Relaxed point defects in Hf7SiO16 (P1)

Each is one defect in a periodic cell, named by the atoms that it adds and removes. Nearby atoms may have rearranged, and its site needn't be the most stable one. Unless it was free, the lattice is the bulk crystal's, which may come from another functional.

One interstitial Cu atom (CuHf28O64Si4, net moment 1 μB), relaxed in r2SCAN with the lattice free:
97
Lattice="-6.8862 7.3766 0.0681 -7.8354 -7.4249 -0.0396 23.0767 1.082 10.0696" pbc="T T T"
Hf 0.039 0.009 0.065
O -3.923 -1.013 0.706
O -9.321 0.232 0.779
O -5.711 -3.435 0.899
O -11.382 -1.164 0.873
O -7.416 2.167 0.924
O -0.014 2.299 0.937
O -1.756 0.367 0.981
O -5.298 3.959 0.95
O -4.004 1.642 1.142
O -4.411 -5.746 1.158
O -2.513 -3.544 1.322
O -7.883 -1.906 1.267
O -0.456 -1.808 1.342
O -2.263 3.798 1.476
O -6.217 0.067 1.618
O 1.215 0.128 1.698
Hf -2.4 -1.341 2.125
Hf -2.3 -5.576 2.216
Hf -5.771 2.066 2.235
Hf 1.623 2.107 2.244
Hf -1.917 5.887 2.199
Hf -5.819 -1.784 2.279
Hf 1.637 -1.79 2.28
Hf -1.807 1.95 2.325
O -4.077 -1.855 3.164
O 0.959 -3.571 3.278
O 4.972 0.115 3.341
O -0.65 -5.719 3.384
O 3.308 -2.118 3.389
O -2.439 0.265 3.401
O 1.45 3.834 3.43
O -0.188 1.736 3.458
O 4.541 2.548 3.806
O 1.779 -6.26 3.883
O 5.543 -2.584 3.858
O -1.589 -2.363 3.982
O 0.777 -1.12 4.013
O 2.253 1.191 3.974
O 1.043 6.247 4.033
O 4.014 -4.637 4.062
Cu 3.26 3.858 4.444
Si 4.02 -3.053 4.691
Hf 3.422 -6.487 4.987
Hf 0.193 -2.898 4.992
Hf 7.202 -2.863 5.015
Hf 0.516 0.597 5.026
Hf 7.87 0.592 4.984
Hf 3.965 0.972 5.015
Si 5.045 4.866 5.145
O 2.501 -2.94 5.666
O 11.552 -1.035 5.808
O 7.33 -4.726 5.939
O 9.188 -3.019 6.044
O 4.05 -0.866 5.972
O 13.417 0.736 6.039
O 6.07 0.839 5.999
O 8.068 2.689 6.028
O 5.18 -3.216 6.114
O 7.336 -1.331 6.438
O 9.447 0.444 6.394
O 2.043 0.612 6.439
O 6.074 4.327 6.4
O 8.064 6.044 6.504
O 4.069 2.286 6.623
O 11.389 2.132 6.666
Hf 10.129 6.058 7.171
Hf 9.046 -4.762 7.309
Hf 9.428 -1.436 7.333
Hf 6.113 2.401 7.316
Hf 13.398 2.421 7.258
Hf 13.034 -0.958 7.419
Hf 5.533 -0.94 7.376
Hf 9.605 2.475 7.507
O 11.214 -1.616 8.28
O 9.497 4.3 8.321
O 15.115 2.131 8.401
O 11.667 5.82 8.446
O 8.97 -3.113 8.541
O 7.801 2.058 8.481
O 12.757 0.64 8.592
O 5.395 0.696 8.555
O 15.991 -0.581 8.871
O 14.037 5.199 8.902
O 12.014 -4.418 8.978
O 13.593 -2.141 8.985
O 8.499 -0.615 8.961
O 12.494 2.959 9.052
O 17.633 1.659 9.159
O 10.349 1.582 9.287
Si 19.186 1.52 9.819
Hf 15.374 -2.297 9.874
Hf 11.689 -2.712 9.958
Hf 15.707 1.067 10.014
Si 12.007 1.447 9.969
Hf 12.256 4.689 10.011
Hf 15.654 5.098 10.098
